Relaxed structures from a DFT study of gaseous SiCl3(StBu); name: (tert-butanethiolato)trichlorosilane

They can include metastable forms and fragments. An ion may have rearranged or come apart. Learned potentials proposed many of the starting structures.

The neutral form of SiCl3(StBu) (4 C, 3 Cl, 9 H, 1 S and 1 Si atoms, singlet), relaxed in ωB97X-D3(BJ):
18
pbc="F F F"
Si -1.445 -0.495 -2.137
Cl -2.489 -2.113 -1.478
Cl 0.236 -1.222 -3.027
Cl -2.577 0.436 -3.539
C 0.026 -1.162 0.764
C 0.199 0.327 0.47
C -0.022 1.146 1.748
C 1.583 0.62 -0.114
S -1.097 0.965 -0.692
H 0.223 -1.782 -0.123
H -0.987 -1.385 1.128
H 0.749 -1.461 1.541
H -1.01 0.938 2.186
H 0.049 2.226 1.547
H 0.751 0.883 2.488
H 1.749 0.068 -1.05
H 1.702 1.694 -0.321
H 2.359 0.317 0.608

The cation of SiCl3(StBu) (4 C, 3 Cl, 9 H, 1 S and 1 Si atoms, charge +1, doublet), relaxed in ωB97X-D3(BJ):
18
pbc="F F F"
Si 0.445 -2.441 1.248
Cl -0.517 -4.183 1.248
Cl 0.206 -1.416 2.941
Cl 2.334 -2.577 0.627
C -1.273 1.028 0.505
C -0.194 0.412 -0.415
C -0.403 0.844 -1.873
C 1.221 0.708 0.074
S -0.608 -1.369 -0.395
H -1.145 0.731 1.555
H -2.294 0.783 0.175
H -1.153 2.122 0.438
H 0.334 0.378 -2.543
H -0.269 1.936 -1.926
H -1.416 0.608 -2.231
H 1.376 0.42 1.122
H 1.98 0.22 -0.555
H 1.376 1.796 0.003

The anion of SiCl3(StBu) (4 C, 3 Cl, 9 H, 1 S and 1 Si atoms, charge -1, doublet), relaxed in ωB97X-D3(BJ):
18
pbc="F F F"
Si -1.944 -0.122 -2.11
Cl -0.5 -1.623 -2.328
Cl -0.776 1.609 -2.261
Cl -2.862 -0.161 -3.993
C 0.189 -1.295 1.244
C 0.651 0.038 0.751
C -0.023 1.259 1.292
C 1.949 0.163 0.02
S -3.145 -0.257 -0.547
H 0.624 -2.12 0.658
H -0.91 -1.375 1.173
H 0.464 -1.459 2.311
H -1.12 1.16 1.22
H 0.27 2.165 0.739
H 0.225 1.424 2.365
H 2.135 -0.717 -0.617
H 1.957 1.055 -0.629
H 2.817 0.256 0.713

The neutral form of SiCl2(StBu) (4 C, 2 Cl, 9 H, 1 S and 1 Si atoms, doublet), relaxed in ωB97X-D3(BJ):
17
pbc="F F F"
Si 1.434 2.321 -0.239
Cl 3.161 1.379 0.384
Cl 1.955 3.772 -1.588
C -1.716 -0.753 -0.591
C -0.349 -0.256 -0.107
C -0.46 0.281 1.321
C 0.687 -1.38 -0.193
S 0.108 1.082 -1.301
H -1.666 -1.098 -1.635
H -2.473 0.043 -0.526
H -2.043 -1.599 0.035
H 0.518 0.599 1.715
H -0.836 -0.516 1.983
H -1.154 1.133 1.374
H 0.385 -2.212 0.465
H 1.681 -1.033 0.123
H 0.767 -1.762 -1.221

The cation of SiCl2(StBu) (4 C, 2 Cl, 9 H, 1 S and 1 Si atoms, charge +1, singlet), relaxed in ωB97X-D3(BJ):
17
pbc="F F F"
Si -2.693 -0.502 -0.34
Cl -4.394 -0.459 -1.317
Cl -2.757 -1.354 1.431
C 1.482 0.836 -0.999
C 0.409 0.165 -0.135
C 0.723 -1.31 0.093
C 0.17 0.94 1.157
S -1.112 0.319 -1.252
H 2.432 0.808 -0.444
H 1.628 0.307 -1.952
H 1.239 1.889 -1.205
H 1.678 -1.379 0.638
H -0.041 -1.812 0.705
H 0.836 -1.852 -0.857
H -0.106 1.985 0.956
H -0.602 0.477 1.787
H 1.108 0.943 1.735

The anion of SiCl2(StBu) (4 C, 2 Cl, 9 H, 1 S and 1 Si atoms, charge -1, singlet), relaxed in ωB97X-D3(BJ):
17
pbc="F F F"
Si -1.34 1.498 1.879
Cl 0.037 3.216 2.031
Cl -3.177 2.649 1.649
C 0.336 -0.515 -1.84
C 0.06 -0.249 -0.356
C -0.482 -1.522 0.303
C 1.355 0.193 0.336
S -1.199 1.089 -0.302
H -0.589 -0.806 -2.364
H 1.074 -1.33 -1.955
H 0.733 0.388 -2.33
H -1.401 -1.858 -0.203
H 0.267 -2.335 0.252
H -0.727 -1.336 1.36
H 1.193 0.362 1.411
H 2.135 -0.583 0.221
H 1.723 1.138 -0.093
